Relaxed structures: Fm-3m Xe(110) on Pnma Ca2SiO4(100)

4 cells of Xe(110) on 3 of Ca2SiO4(100), with [1-10] along [01-1]; the film is strained by +1.5% and −4.6% in the plane and +1.5% along its normal. The learned potential PET-MAD placed the film on the substrate, for up to three pairs of terminations. DFT then relaxed up to 6 Å on each side of the interface, with the rest of the substrate held and the rest of the film rigid, and the same atoms of each slab alone.

The interface (Ca48O96Si24Xe36), relaxed in r2SCAN+rVV10:
204
Lattice="5.0723 6.7451 0 -10.1446 6.7451 0 0 0 56" pbc="T T F"
Ca -2.782 5.062 7.22
Ca 2.29 5.062 7.22
Ca -2.782 11.807 7.22
O -3.54 3.062 7.58
O 1.532 3.062 7.58
O -8.616 7.059 7.577
O -3.544 7.059 7.577
O 1.528 7.059 7.577
O -3.54 9.807 7.58
Si -8.037 8.432 8.276
Si -2.964 8.432 8.276
Si 2.108 8.432 8.276
O -1.367 1.685 8.477
O -6.439 8.431 8.477
O -1.367 8.431 8.477
O -6.552 5.06 8.912
O -1.479 5.06 8.912
O 3.593 5.06 8.912
Ca -0.057 0.055 9.349
Ca -0.056 3.319 9.346
Ca -5.129 6.8 9.349
Ca -0.057 6.8 9.349
Ca -5.128 10.064 9.346
Ca -0.056 10.064 9.346
O -8.737 8.431 9.791
O -3.665 8.431 9.791
O 1.408 8.431 9.791
O -3.797 5.059 10.307
O 1.275 5.059 10.307
O -3.797 11.804 10.307
Si -7.254 5.059 10.435
Si -2.182 5.059 10.435
Si 2.891 5.059 10.435
O -1.531 3.753 11.168
O -6.604 6.364 11.17
O -1.532 6.364 11.17
O 3.541 6.364 11.17
O -6.603 10.498 11.168
O -1.531 10.498 11.168
Ca -2.501 1.687 11.739
Ca -7.573 8.432 11.739
Ca -2.501 8.432 11.739
Ca -5.019 5.059 12.437
Ca 0.053 5.059 12.437
Ca -5.019 11.804 12.437
O -4.044 3 13.067
O 1.028 3 13.067
O -9.117 7.117 13.067
O -4.044 7.117 13.067
O 1.028 7.117 13.067
O -4.044 9.745 13.067
O -1.26 1.686 13.848
Si 0.366 1.686 13.806
O -6.332 8.431 13.848
Si -4.707 8.431 13.806
O -1.26 8.431 13.848
Si 0.366 8.431 13.806
O -6.099 5.059 14.45
O -1.026 5.059 14.45
O -6.099 11.804 14.45
Ca -2.536 3.373 14.887
Ca 2.536 3.373 14.887
Ca -7.609 6.745 14.887
Ca -2.536 6.745 14.887
Ca 2.536 6.745 14.887
Ca -2.536 10.118 14.887
O 1.026 1.686 15.324
O -4.046 8.431 15.324
O 1.026 8.431 15.324
O -3.812 5.059 15.926
O 1.26 5.059 15.926
O -3.812 11.804 15.926
Si -5.438 5.059 15.968
Si -0.366 5.059 15.968
Si -5.438 11.804 15.968
O -1.028 3.745 16.707
O -6.1 6.373 16.707
O -1.028 6.373 16.707
O 4.044 6.373 16.707
O -6.1 10.49 16.707
O -1.028 10.49 16.707
Ca -0.053 1.686 17.337
Ca -5.126 8.431 17.337
Ca -0.053 8.431 17.337
Ca -2.59 5.059 18.023
Ca 2.483 5.059 18.023
Ca -2.59 11.804 18.023
O -3.564 3 18.654
O 1.508 3 18.654
O -8.636 7.117 18.654
O -3.564 7.117 18.654
O 1.508 7.117 18.654
O -3.564 9.745 18.654
O -1.276 1.686 19.435
Si -7.974 8.431 19.393
O -6.348 8.431 19.435
Si -2.902 8.431 19.393
O -1.276 8.431 19.435
Si 2.17 8.431 19.393
O -6.582 5.059 20.036
O -1.51 5.059 20.036
O 3.563 5.059 20.036
Ca 0 0 20.474
Ca -5.072 3.373 20.474
Ca 0 3.373 20.474
Ca -5.072 6.745 20.474
Ca 0 6.745 20.474
Ca -5.072 10.118 20.474
O -8.635 8.431 20.911
O -3.563 8.431 20.911
O 1.51 8.431 20.911
O -3.796 5.059 21.513
O 1.276 5.059 21.513
O -3.796 11.804 21.513
Si -7.243 5.059 21.555
Si -2.17 5.059 21.555
Si 2.902 5.059 21.555
O -1.508 3.745 22.294
O -6.581 6.373 22.294
O -1.508 6.373 22.294
O 3.564 6.373 22.294
O -6.581 10.49 22.294
O -1.508 10.49 22.294
Ca -2.483 1.686 22.924
Ca -7.555 8.431 22.924
Ca -2.483 8.431 22.924
Ca -5.033 5.057 23.617
Ca 0.038 5.06 23.617
Ca -5.036 11.799 23.618
O -4.062 2.989 24.203
O 1.008 2.994 24.206
O -9.14 7.122 24.198
O -4.065 7.124 24.205
O 1.013 7.121 24.206
O -4.063 9.737 24.207
Si 0.36 1.684 24.938
Si -4.717 8.43 24.941
Si 0.361 8.428 24.943
O -1.257 1.684 25.072
O -6.335 8.429 25.059
O -1.256 8.429 25.065
O -6.198 5.042 25.565
O -1.116 5.068 25.574
O -6.184 11.793 25.586
Ca -2.584 3.429 26.02
Ca 2.488 3.42 26.034
Ca -7.66 6.681 26.017
Ca -2.583 6.699 26.03
Ca 2.492 6.686 26.021
Ca -2.585 10.159 26.032
O 1.067 1.678 26.457
O -4.02 8.43 26.464
O 1.066 8.427 26.463
O -3.89 5.065 26.887
O 1.184 5.06 26.917
O -3.885 11.789 26.927
Si -5.489 5.056 27.076
Si -0.419 5.063 27.09
Si -5.487 11.791 27.103
O -1.001 3.685 27.775
O -6.079 6.431 27.761
O -0.997 6.434 27.796
O 4.079 6.422 27.797
O -6.077 10.422 27.806
O -0.978 10.431 27.795
Ca -0.249 1.683 28.133
Ca -5.31 8.421 28.167
Ca -0.22 8.425 28.169
Xe 1.804 6.57 30.335
Xe -3.186 10.002 30.37
Xe -5.422 6.339 31.068
Xe -0.559 3.147 31.184
Xe -6.823 9.899 32.913
Xe -9.311 6.436 33.066
Xe -1.754 6.569 33.087
Xe -4.262 3.066 33.206
Xe 2.093 6.439 35.269
Xe -5.574 6.519 35.327
Xe -3.015 9.866 35.321
Xe -0.464 3.1 35.379
Xe -4.278 3.107 37.502
Xe -9.35 6.479 37.502
Xe -1.742 6.479 37.502
Xe -6.814 9.852 37.502
Xe -0.474 3.107 39.698
Xe -5.546 6.479 39.698
Xe 2.062 6.479 39.698
Xe -3.01 9.852 39.698
Xe -4.278 3.107 41.893
Xe -9.35 6.479 41.893
Xe -1.742 6.479 41.893
Xe -6.814 9.852 41.893
Xe -0.474 3.109 44.139
Xe -5.546 6.481 44.139
Xe 2.063 6.481 44.139
Xe -3.01 9.854 44.139
Xe -4.284 3.107 46.373
Xe -9.357 6.479 46.373
Xe -1.748 6.479 46.373
Xe -6.82 9.852 46.373
Xe -0.474 3.109 48.672
Xe -5.547 6.482 48.672
Xe 2.062 6.482 48.672
Xe -3.011 9.854 48.672

The strained slab of Fm-3m Xe(110) alone (Xe36), relaxed in r2SCAN+rVV10:
36
Lattice="5.0723 6.7451 0 -10.1446 6.7451 0 0 0 32" pbc="T T F"
Xe -5.543 6.502 7.045
Xe 2.069 6.482 7.034
Xe -2.998 9.87 7.045
Xe -0.474 3.116 7.057
Xe -4.266 3.113 9.328
Xe -9.339 6.486 9.33
Xe -1.734 6.489 9.326
Xe -6.798 9.866 9.341
Xe -0.449 3.116 11.553
Xe -5.531 6.486 11.55
Xe 2.078 6.491 11.559
Xe -2.99 9.86 11.556
Xe -4.261 3.112 13.797
Xe -9.334 6.485 13.797
Xe -1.725 6.485 13.797
Xe -6.798 9.858 13.797
Xe -0.457 3.112 15.992
Xe -5.529 6.485 15.992
Xe 2.079 6.485 15.992
Xe -2.993 9.858 15.992
Xe -4.261 3.112 18.188
Xe -9.334 6.485 18.188
Xe -1.725 6.485 18.188
Xe -6.798 9.858 18.188
Xe -0.457 3.114 20.433
Xe -5.529 6.487 20.433
Xe 2.079 6.487 20.433
Xe -2.993 9.859 20.433
Xe -4.268 3.112 22.667
Xe -9.34 6.485 22.667
Xe -1.732 6.485 22.667
Xe -6.804 9.858 22.667
Xe -0.458 3.115 24.966
Xe -5.53 6.487 24.966
Xe 2.078 6.487 24.966
Xe -2.994 9.86 24.966
